Relaxed structures: P63/mmc WSe2(0001) on P63/mmc AgCoO2(0001)

3 cells of WSe2(0001) on 4 of AgCoO2(0001), with [01-10] along [1-210]; the film is strained by −0.1% and −0.1% in the plane and +0.4% along its normal. The learned potential PET-MAD placed the film on the substrate, for up to three pairs of terminations. DFT then relaxed up to 6 Å on each side of the interface, with the rest of the substrate held and the rest of the film rigid, and the same atoms of each slab alone.

The strained slab of P63/mmc WSe2(0001) alone (24 Se and 12 W atoms), relaxed in r2SCAN+rVV10:
36
Lattice="2.8529 4.9414 0 -5.7059 0 0 0 0 38.4" pbc="T T F"
Se 0.394 1.364 7.619
Se -2.459 3.011 7.619
Se 0.394 4.658 7.619
W -1.508 1.364 9.285
W 1.345 3.011 9.285
W -1.508 4.659 9.285
Se 0.394 1.364 10.953
Se -2.459 3.011 10.953
Se 0.394 4.659 10.953
Se -1.53 1.363 14.243
Se 1.323 3.01 14.243
Se -1.53 4.657 14.243
W 0.373 1.362 15.912
W -2.48 3.009 15.912
W 0.373 4.657 15.912
Se -1.53 1.363 17.581
Se 1.323 3.01 17.581
Se -1.53 4.657 17.581
Se 0.371 1.358 20.819
Se -2.482 3.005 20.819
Se 0.371 4.652 20.819
W -1.532 1.359 22.487
W 1.321 3.006 22.487
W -1.532 4.653 22.487
Se 0.372 1.358 24.155
Se -2.481 3.005 24.155
Se 0.372 4.653 24.155
Se -1.531 1.357 27.469
Se 1.322 3.004 27.469
Se -1.531 4.651 27.469
W 0.371 1.357 29.132
W -2.482 3.004 29.132
W 0.371 4.651 29.132
Se -1.529 1.357 30.798
Se 1.324 3.004 30.798
Se -1.529 4.651 30.798
